Relaxed structures from a DFT study of interstitial Ni at the threading screw (c-type) dislocation in GaN (P63mc)

They can include metastable forms and reference structures, such as a clean host or a free molecule. Learned potentials proposed many of the starting structures, and made any amorphous part.

The defect in the dipole's cell (Ga336N336Ni, charge +2, net moment 2 μB), relaxed in r2SCAN:
673
Lattice="17.5781 -19.2567 2.5678 20.6375 19.2567 -2.5087 0 0 10.3674" pbc="T T T"
N 16.969 10.533 -1.355
N 15.385 13.297 -1.419
N 20.144 10.548 -1.252
N 23.316 10.562 -1.304
N 24.9 13.329 -1.289
N 18.556 13.306 -1.204
N 21.728 13.321 -1.166
N 20.13 16.079 -0.955
N 23.301 16.091 -0.989
Ga 13.752 8.699 -0.932
Ga 26.519 8.732 -0.875
Ga 15.348 11.448 -0.821
Ga 15.347 5.953 -0.669
Ga 24.914 5.992 -0.668
Ga 16.943 8.702 -0.696
Ga 23.326 8.728 -0.665
Ga 24.924 11.476 -0.728
Ga 20.135 8.714 -0.605
Ga 18.54 11.452 -0.632
Ga 21.732 11.467 -0.601
Ga 16.943 14.196 -0.594
Ga 18.54 5.964 -0.518
Ga 21.729 5.978 -0.515
Ga 20.133 14.206 -0.469
Ga 23.323 14.218 -0.509
Ga 16.953 3.216 -0.336
Ga 20.138 3.225 -0.286
Ga 23.315 3.242 -0.347
Ga 18.535 16.949 -0.253
N 4.256 3.235 -0.239
Ga 21.713 16.96 -0.224
Ga 12.211 0.478 -0.001
Ga 15.385 0.471 -0.021
Ga 18.562 0.471 -0.007
Ga 21.728 0.481 0
Ga 24.873 0.506 -0.029
N 7.499 3.224 0.072
N 32.776 3.224 0.091
Ga 2.635 2.287 0.242
N 9.305 0.324 0.278
Ga 23.369 -2.27 0.365
Ga 5.829 2.282 0.368
Ga 34.445 2.259 0.424
Ga 13.829 -2.283 0.47
N 9.05 5.949 0.503
N 31.224 5.976 0.529
Ga 26.548 -2.252 0.594
Ni 30.346 0.214 0.738
N 10.618 8.703 0.684
Ga 24.969 -5.027 0.762
N 8.958 -3.15 0.778
N 10.73 3.216 0.816
N 29.503 3.28 0.755
N 29.655 8.74 0.76
N 7.433 -5.925 0.926
Ga 12.248 -5.033 0.903
Ga 10.652 -2.27 0.908
Ga 9.048 2.397 0.879
Ga 7.393 5.036 0.879
Ga 32.884 5.059 0.905
Ga 31.212 2.476 0.958
N 12.22 5.945 0.966
N 28.033 6.001 0.959
N 13.791 8.698 1.024
N 31.386 -3.171 1.1
Ga 8.984 7.783 1.144
N 26.475 8.748 1.08
N 15.388 11.444 1.132
Ga 10.652 -7.772 1.151
Ga 28.138 -5.031 1.158
N 24.897 11.504 1.226
N 5.82 -3.165 1.322
N 15.37 5.923 1.288
N 24.882 5.974 1.286
N 16.962 8.689 1.257
N 20.136 8.706 1.348
N 23.307 8.728 1.288
N 18.555 11.46 1.321
Ga 29.738 -7.797 1.422
Ga 9.066 -4.993 1.365
N 13.796 3.144 1.429
N 26.432 3.216 1.351
Ga 10.581 5.038 1.39
Ga 29.674 5.105 1.386
N 18.547 5.935 1.436
N 21.72 5.952 1.439
N 21.725 11.482 1.351
N 16.982 14.215 1.357
N 23.31 14.254 1.445
Ga 7.478 -7.771 1.508
N 34.538 -3.182 1.494
Ga 29.709 -2.283 1.474
Ga 12.163 7.792 1.525
N 20.141 14.235 1.484
Ga 31.332 -5.049 1.644
N 16.964 3.168 1.62
N 23.304 3.193 1.609
Ga 28.101 7.835 1.571
Ga 13.756 10.538 1.626
N 7.179 -0.379 1.69
N 27.962 0.406 1.732
N 20.139 3.182 1.669
Ga 26.518 10.579 1.726
N 18.557 16.992 1.7
N 21.719 17.002 1.73
Ga 5.876 -5.036 1.79
N 4.179 -0.395 1.815
N 33.006 -0.378 1.845
Ga 26.499 5.09 1.839
Ga 15.347 7.786 1.826
Ga 15.367 13.258 1.813
Ga 7.402 -2.274 1.896
N 1.048 -0.412 1.857
N 36.123 -0.414 1.915
N 15.399 0.401 1.936
N 18.57 0.42 1.949
N 24.899 0.424 1.933
Ga 28.039 2.365 1.887
Ga 13.754 5.037 1.861
Ga 24.919 7.826 1.857
Ga 16.95 10.528 1.875
Ga 23.33 10.564 1.927
Ga 24.927 13.321 1.94
N 29.2 -0.206 2.038
N 12.24 0.32 1.962
N 21.74 0.428 1.956
Ga 12.223 2.254 2.048
Ga 18.542 7.792 1.987
Ga 21.733 7.808 1.998
Ga 20.14 10.544 1.979
Ga 18.549 13.278 2.025
Ga 32.931 -2.299 2.125
Ga 16.948 5.045 2.088
Ga 23.321 5.068 2.085
Ga 21.735 13.3 2.064
Ga 4.251 -2.285 2.196
N 20.195 -2.327 2.248
N 2.629 2.349 2.198
Ga 20.137 5.054 2.155
Ga 23.323 16.054 2.24
N 15.385 -16.034 2.338
N 18.612 -16.024 2.264
N 17.005 -2.334 2.267
N 23.393 -2.326 2.324
Ga 8.785 0.36 2.308
Ga 15.379 2.295 2.308
Ga 24.895 2.323 2.28
N 5.816 2.371 2.317
Ga 20.135 16.036 2.273
N 13.826 -2.348 2.423
Ga 18.554 2.302 2.387
Ga 21.729 2.311 2.387
N 34.453 2.358 2.387
N 17.002 -13.291 2.52
N 20.215 -13.288 2.518
N 18.606 -5.071 2.476
N 21.803 -5.068 2.52
N 18.609 -10.55 2.611
N 17.009 -7.81 2.63
N 20.209 -7.81 2.611
N 15.411 -5.075 2.578
N 26.612 -2.343 2.568
Ga 2.615 0.46 2.599
Ga 5.713 0.47 2.604
N 13.797 -13.281 2.689
N 23.428 -13.295 2.695
N 21.815 -10.551 2.682
N 15.406 -10.546 2.698
N 23.409 -7.808 2.743
N 24.999 -5.062 2.717
Ga 13.85 -0.452 2.744
Ga 16.995 -0.452 2.689
Ga 20.158 -0.447 2.69
Ga 23.316 -0.437 2.713
Ga 34.578 0.446 2.7
Ga 37.694 0.453 2.675
Ga 31.627 0.68 2.742
Ga 17.017 -16.976 2.817
N 13.809 -7.807 2.802
Ga 26.431 -0.447 2.752
N 8.982 2.228 2.849
N 7.434 5.039 2.832
N 25.015 -10.555 2.909
N 12.201 -10.531 2.934
N 12.222 -5.073 2.857
N 10.666 -2.36 2.877
N 31.272 2.573 2.883
N 32.876 5.137 2.859
N 26.599 -7.802 3.019
Ga 18.605 -3.203 2.967
Ga 21.785 -3.197 2.999
Ga 4.207 3.211 2.987
Ga 18.61 -14.221 3.072
N 10.609 -7.763 3.108
N 28.196 -5.055 3.115
Ga 15.438 -3.207 3.058
Ga 10.806 -0.497 3.082
N 9.032 7.762 3.101
Ga 15.423 -14.226 3.154
Ga 21.795 -14.222 3.154
Ga 17.018 -11.469 3.25
Ga 20.202 -11.467 3.243
Ga 17.023 -5.959 3.199
Ga 20.201 -5.956 3.173
Ga 24.972 -3.186 3.164
Ga 15.431 -8.712 3.348
Ga 18.612 -8.713 3.256
Ga 21.793 -8.711 3.317
Ga 23.379 -5.951 3.295
N 9.012 -4.976 3.327
Ga 12.294 -3.225 3.347
Ga 7.378 3.166 3.291
Ga 32.96 3.295 3.342
N 29.63 5.082 3.336
Ga 13.835 -11.454 3.412
Ga 23.383 -11.469 3.401
N 29.783 -7.798 3.379
Ga 13.849 -5.965 3.382
N 29.914 -2.428 3.411
N 10.63 4.972 3.353
Ga 24.971 -8.714 3.526
N 7.434 -7.746 3.465
N 12.205 7.754 3.483
N 28.064 7.816 3.527
Ga 12.24 -8.696 3.584
Ga 26.55 -5.955 3.581
N 31.408 -5.076 3.595
N 13.792 10.527 3.581
Ga 10.652 -11.446 3.716
Ga 10.653 -5.929 3.731
N 5.847 -4.974 3.748
Ga 28.174 -3.219 3.659
Ga 8.981 5.927 3.729
N 26.486 10.573 3.68
N 27.988 2.296 3.823
N 13.798 4.99 3.818
N 26.463 5.057 3.794
Ga 31.3 5.976 3.754
N 15.378 7.764 3.781
N 24.895 7.809 3.811
N 16.968 10.533 3.828
N 15.383 13.296 3.764
Ga 9.063 -8.684 3.917
Ga 28.149 -8.713 3.851
N 7.428 -2.157 3.857
Ga 29.655 3.259 3.947
N 18.554 7.778 3.939
Ga 10.572 8.698 3.912
N 20.143 10.548 3.931
N 23.314 10.564 3.881
N 24.897 13.331 3.895
Ga 29.746 -5.968 4.001
Ga 9.067 -3.159 3.991
Ga 29.758 -0.639 4.046
N 12.251 2.189 3.996
Ga 10.605 3.168 4.04
N 16.967 5.012 4.041
N 23.305 5.04 4.038
N 21.726 7.793 3.95
Ga 29.702 8.733 3.987
N 18.556 13.303 3.977
N 21.727 13.322 4.018
N 33.003 -2.284 4.066
N 20.139 5.026 4.108
Ga 7.477 -5.925 4.153
N 4.257 -2.231 4.151
N 24.877 2.285 4.233
Ga 12.162 5.942 4.194
Ga 28.099 5.999 4.196
N 20.125 16.08 4.229
N 23.297 16.093 4.195
Ga 31.387 -3.292 4.338
N 15.383 2.248 4.262
N 18.556 2.264 4.34
N 21.724 2.274 4.34
Ga 13.753 8.7 4.252
Ga 26.514 8.74 4.311
Ga 15.348 11.448 4.362
Ga 5.892 -3.177 4.55
N 5.844 0.537 4.534
Ga 15.349 5.954 4.516
Ga 24.912 5.996 4.518
Ga 16.943 8.702 4.487
Ga 23.325 8.73 4.519
Ga 24.922 11.479 4.456
N 16.965 -0.489 4.644
N 20.147 -0.484 4.644
N 31.34 0.37 4.611
N 2.652 0.502 4.551
N 34.521 0.485 4.648
N 37.688 0.493 4.629
Ga 26.495 3.269 4.583
Ga 20.135 8.714 4.579
Ga 18.54 11.451 4.551
Ga 21.731 11.468 4.583
Ga 16.944 14.191 4.587
Ga 34.54 -3.249 4.718
N 13.758 -0.499 4.699
N 23.304 -0.481 4.667
N 26.398 -0.476 4.698
Ga 13.758 3.211 4.657
Ga 18.541 5.964 4.666
Ga 21.728 5.979 4.67
Ga 20.132 14.206 4.715
Ga 23.322 14.22 4.675
N 17.018 -16.915 4.774
Ga 16.955 3.216 4.848
Ga 23.316 3.246 4.838
N 18.59 -3.226 4.922
Ga 7.479 -0.405 4.934
Ga 27.997 0.534 4.885
N 4.252 3.239 4.944
Ga 20.139 3.226 4.899
Ga 18.527 16.945 4.933
N 18.612 -14.174 5.026
N 15.382 -3.227 5.013
N 21.794 -3.226 4.955
N 10.427 -0.351 5.038
Ga 21.709 16.961 4.96
N 15.414 -14.172 5.11
N 21.808 -14.172 5.107
N 20.206 -5.966 5.127
N 25.002 -3.225 5.124
Ga 1.066 -0.466 5.089
Ga 4.253 -0.453 5.054
Ga 32.939 -0.543 5.053
N 17.01 -11.439 5.203
N 20.211 -11.441 5.196
N 18.608 -8.703 5.209
N 17 -5.963 5.152
Ga 36.109 -0.485 5.151
Ga 12.195 0.485 5.205
Ga 15.38 0.472 5.167
Ga 18.559 0.472 5.178
Ga 21.725 0.482 5.187
Ga 24.862 0.516 5.168
N 15.406 -8.694 5.301
N 21.812 -8.71 5.27
N 13.791 -5.955 5.337
N 23.411 -5.97 5.251
N 12.154 -3.197 5.308
N 7.493 3.226 5.255
N 32.864 3.245 5.285
N 23.414 -11.459 5.354
N 13.815 -11.418 5.366
N 9.242 0.418 5.405
Ga 2.636 2.287 5.427
Ga 18.614 -16.047 5.491
N 12.199 -8.691 5.539
N 25.011 -8.725 5.481
N 26.609 -5.967 5.538
Ga 17.001 -2.282 5.497
Ga 20.185 -2.28 5.476
Ga 23.367 -2.269 5.548
Ga 15.441 -16.05 5.558
N 28.236 -3.189 5.613
Ga 5.822 2.288 5.555
Ga 34.494 2.254 5.617
Ga 17.025 -13.295 5.75
Ga 20.201 -13.295 5.747
N 10.611 -11.444 5.671
N 10.587 -5.93 5.689
Ga 18.607 -5.034 5.706
Ga 21.79 -5.033 5.749
Ga 13.819 -2.28 5.653
N 9.052 5.944 5.687
N 31.246 5.968 5.713
Ga 18.613 -10.542 5.841
N 28.197 -8.73 5.808
Ga 20.203 -7.789 5.841
Ga 15.424 -5.035 5.809
Ga 26.546 -2.259 5.768
Ga 13.864 -13.261 5.921
Ga 23.382 -13.309 5.921
Ga 15.437 -10.53 5.929
Ga 21.795 -10.547 5.911
N 9.02 -8.69 5.872
Ga 17.021 -7.785 5.861
Ga 24.968 -5.029 5.947
Ga 31.293 2.344 5.923
N 29.598 3.223 5.895
N 10.618 8.696 5.867
N 29.661 8.732 5.943
Ga 13.835 -7.784 6.031
Ga 23.385 -7.792 5.973
N 29.792 -5.959 5.958
N 8.942 -3.144 5.965
N 10.734 3.213 6.013
Ga 24.977 -10.558 6.137
N 7.429 -5.921 6.109
Ga 12.241 -5.024 6.088
Ga 10.631 -2.265 6.121
Ga 9.041 2.396 6.072
Ga 7.391 5.036 6.062
Ga 32.9 5.052 6.106
N 12.221 5.943 6.15
Ga 12.245 -10.529 6.162
Ga 26.561 -7.795 6.245
N 28.07 5.969 6.151
N 13.793 8.692 6.207
Ga 10.651 -7.766 6.336
Ga 28.139 -5.03 6.332
N 31.383 -3.173 6.273
Ga 8.984 7.779 6.327
N 26.486 8.733 6.266
N 15.393 11.431 6.315
N 16.965 8.682 6.441
N 24.901 11.496 6.411
N 5.816 -3.164 6.507
N 26.506 3.17 6.542
N 15.371 5.918 6.472
N 24.904 5.954 6.472
N 20.141 8.7 6.532
N 23.315 8.719 6.473
N 18.561 11.45 6.504
N 21.729 11.477 6.535
N 16.994 14.191 6.539
Ga 29.739 -7.797 6.606
Ga 9.061 -4.99 6.551
Ga 29.705 -2.281 6.64
N 13.797 3.136 6.618
Ga 10.584 5.036 6.58
Ga 29.716 5.044 6.555
N 18.551 5.931 6.621
N 21.73 5.945 6.624
N 23.314 14.251 6.629
Ga 7.476 -7.767 6.692
N 34.539 -3.189 6.671
Ga 12.164 7.788 6.71
N 20.146 14.231 6.668
Ga 31.329 -5.046 6.829
N 16.969 3.165 6.805
N 23.331 3.182 6.794
Ga 28.114 7.813 6.753
Ga 13.758 10.531 6.81
N 7.167 -0.377 6.869
N 28.218 0.364 6.856
N 20.15 3.178 6.854
Ga 26.522 10.568 6.909
N 18.562 16.986 6.887
N 21.724 17.001 6.913
Ga 5.874 -5.034 6.974
N 1.033 -0.411 7.043
N 4.171 -0.392 7.003
N 32.915 -0.409 7.002
Ga 28.143 2.303 7.047
Ga 13.754 5.032 7.045
Ga 26.528 5.06 7.017
Ga 15.348 7.782 7.01
Ga 24.929 7.812 7.04
Ga 15.375 13.244 6.995
Ga 7.394 -2.261 7.085
N 36.083 -0.419 7.106
N 15.402 0.395 7.122
N 18.578 0.418 7.133
N 21.762 0.424 7.143
N 24.957 0.412 7.125
Ga 16.954 10.521 7.059
Ga 23.334 10.557 7.111
Ga 24.929 13.314 7.123
N 29.497 -0.324 7.174
N 12.232 0.291 7.153
Ga 12.228 2.229 7.239
Ga 18.545 7.788 7.171
Ga 21.738 7.802 7.182
Ga 20.145 10.538 7.163
Ga 18.558 13.266 7.209
Ga 21.739 13.296 7.248
Ga 32.925 -2.328 7.295
Ga 16.95 5.042 7.272
Ga 20.143 5.05 7.339
Ga 23.334 5.059 7.269
N 18.618 -16.022 7.447
Ga 4.248 -2.283 7.38
N 20.199 -2.327 7.432
N 2.623 2.35 7.383
Ga 23.326 16.052 7.423
N 15.41 -16.026 7.516
N 17.009 -2.336 7.451
N 23.399 -2.328 7.506
Ga 8.802 0.348 7.502
Ga 15.382 2.29 7.493
Ga 24.933 2.314 7.463
N 5.808 2.372 7.504
Ga 20.141 16.033 7.457
N 13.83 -2.361 7.604
Ga 18.561 2.3 7.571
Ga 21.745 2.308 7.571
N 34.447 2.333 7.575
N 17.008 -13.288 7.704
N 20.216 -13.286 7.701
N 18.608 -5.071 7.66
N 21.803 -5.067 7.703
N 26.626 -2.361 7.743
N 18.61 -10.549 7.795
N 17.011 -7.81 7.814
N 20.21 -7.809 7.795
N 15.415 -5.079 7.762
Ga 2.606 0.461 7.782
Ga 5.718 0.47 7.787
Ga 31.369 0.456 7.759
N 13.808 -13.277 7.877
N 23.427 -13.295 7.876
N 21.815 -10.551 7.865
N 15.41 -10.546 7.883
N 23.408 -7.809 7.927
N 24.997 -5.063 7.902
Ga 13.842 -0.462 7.924
Ga 16.999 -0.454 7.872
Ga 20.171 -0.448 7.874
Ga 23.349 -0.44 7.897
Ga 26.54 -0.449 7.893
Ga 34.501 0.429 7.867
Ga 37.669 0.45 7.856
N 31.241 2.349 7.912
Ga 17.03 -16.975 8.002
N 13.813 -7.814 7.984
N 12.231 -5.091 8.039
N 8.965 2.263 8.037
N 7.423 5.055 8.016
N 25.013 -10.562 8.092
N 12.205 -10.534 8.118
N 10.681 -2.422 8.076
N 32.849 5.058 8.058
N 26.591 -7.823 8.2
Ga 15.442 -3.21 8.24
Ga 18.609 -3.203 8.151
Ga 21.789 -3.196 8.183
Ga 4.201 3.212 8.171
Ga 15.431 -14.224 8.34
Ga 18.613 -14.22 8.257
Ga 21.794 -14.22 8.338
N 10.611 -7.771 8.292
N 28.174 -5.118 8.289
Ga 24.975 -3.182 8.348
Ga 10.717 -0.54 8.276
N 9.03 7.764 8.285
Ga 17.021 -11.468 8.434
Ga 20.202 -11.466 8.427
Ga 18.613 -8.712 8.44
Ga 17.026 -5.96 8.383
Ga 20.201 -5.955 8.357
Ga 15.434 -8.714 8.533
Ga 21.792 -8.711 8.5
Ga 23.377 -5.952 8.479
N 9.011 -4.996 8.51
Ga 12.307 -3.245 8.538
Ga 7.373 3.181 8.466
Ga 32.869 3.173 8.481
N 10.627 4.974 8.539
N 29.643 5.012 8.517
Ga 13.839 -11.456 8.599
Ga 23.381 -11.471 8.584
N 7.435 -7.755 8.649
N 29.783 -7.812 8.563
Ga 13.854 -5.974 8.565
N 29.863 -2.613 8.565
Ga 24.964 -8.724 8.71
N 12.204 7.753 8.667
N 28.071 7.796 8.708
Ga 12.243 -8.7 8.768
Ga 26.532 -5.984 8.766
N 31.417 -5.105 8.78
Ga 28.128 -3.307 8.847
N 13.791 10.527 8.766
Ga 10.656 -11.456 8.898
Ga 10.658 -5.937 8.913
N 5.848 -4.983 8.931
Ga 8.977 5.93 8.911
Ga 31.293 5.948 8.936
N 26.49 10.566 8.863
Ga 28.147 -8.721 9.035
N 7.433 -2.181 9.042
N 27.979 2.256 9.012
N 13.795 4.988 9.002
N 26.465 5.043 8.971
N 15.377 7.764 8.965
N 24.898 7.804 8.993
Ga 9.065 -8.692 9.1
Ga 29.628 -0.845 9.107
N 18.554 7.778 9.123
N 21.727 7.792 9.134
Ga 10.572 8.699 9.095
Ga 29.747 -5.983 9.183
Ga 9.078 -3.18 9.164
N 33.028 -2.346 9.236
N 12.238 2.181 9.185
Ga 10.566 3.15 9.185
Ga 29.657 3.194 9.15
N 16.966 5.012 9.225
N 23.306 5.036 9.221
Ga 29.703 8.723 9.171
Ga 7.477 -5.935 9.337
N 4.261 -2.235 9.335
N 20.139 5.025 9.292
N 15.38 2.248 9.446
N 24.874 2.277 9.413
Ga 12.158 5.939 9.377
Ga 28.104 5.976 9.372
Ga 31.391 -3.32 9.527
N 18.555 2.264 9.524
N 21.723 2.272 9.523
N 31.354 0.008 9.595
Ga 5.892 -3.187 9.73
N 2.66 0.501 9.734
N 5.872 0.524 9.723
N 16.971 -0.491 9.827
N 20.15 -0.485 9.827
N 23.309 -0.485 9.848
N 34.52 0.48 9.82
N 37.691 0.493 9.808
Ga 13.751 3.209 9.836
Ga 26.487 3.265 9.763
Ga 34.557 -3.28 9.903
N 13.773 -0.506 9.882
N 26.418 -0.486 9.853
N 17.008 -16.918 9.959
N 18.592 -3.228 10.106
N 21.795 -3.227 10.139
Ga 7.512 -0.438 10.097
Ga 27.992 0.557 10.074
N 18.606 -14.177 10.211
N 15.389 -3.232 10.197
Ga 32.995 -0.595 10.222
Ga 4.263 -0.457 10.233
N 15.407 -14.187 10.294
N 21.804 -14.171 10.292
N 17.001 -5.968 10.337
N 20.206 -5.967 10.311
N 25.007 -3.221 10.309
Ga 1.071 -0.465 10.27
Ga 36.115 -0.482 10.325
N 10.496 -0.428 10.263
N 17.006 -11.445 10.387
N 20.208 -11.441 10.38
N 18.607 -8.706 10.393
N 23.411 -5.969 10.435
N 23.41 -11.455 10.538
N 15.403 -8.706 10.487
N 21.811 -8.709 10.454
N 13.796 -5.966 10.522
N 12.176 -3.216 10.5
N 13.804 -11.447 10.553
Ga 15.422 -16.065 10.747
Ga 18.605 -16.05 10.676
N 12.199 -8.703 10.724
N 25.01 -8.724 10.666
N 26.607 -5.97 10.725
Ga 17.004 -2.284 10.68
Ga 20.186 -2.281 10.66
N 28.225 -3.197 10.814
Ga 17.016 -13.303 10.933
Ga 20.196 -13.296 10.931
N 10.609 -11.467 10.855
N 10.592 -5.936 10.872
Ga 18.607 -5.036 10.89
Ga 21.79 -5.033 10.933
Ga 18.608 -10.545 11.025
N 28.195 -8.731 10.992
Ga 17.018 -7.791 11.045
Ga 20.201 -7.79 11.025
Ga 15.425 -5.039 10.992
Ga 13.84 -13.302 11.101
Ga 23.376 -13.303 11.105
Ga 15.427 -10.545 11.112
Ga 21.792 -10.545 11.095
N 9.021 -8.699 11.056
N 29.79 -5.959 11.142
Ga 13.835 -7.792 11.216
Ga 23.384 -7.791 11.157
Ga 24.975 -10.557 11.322
Ga 12.241 -10.543 11.345
Ga 26.56 -7.795 11.431
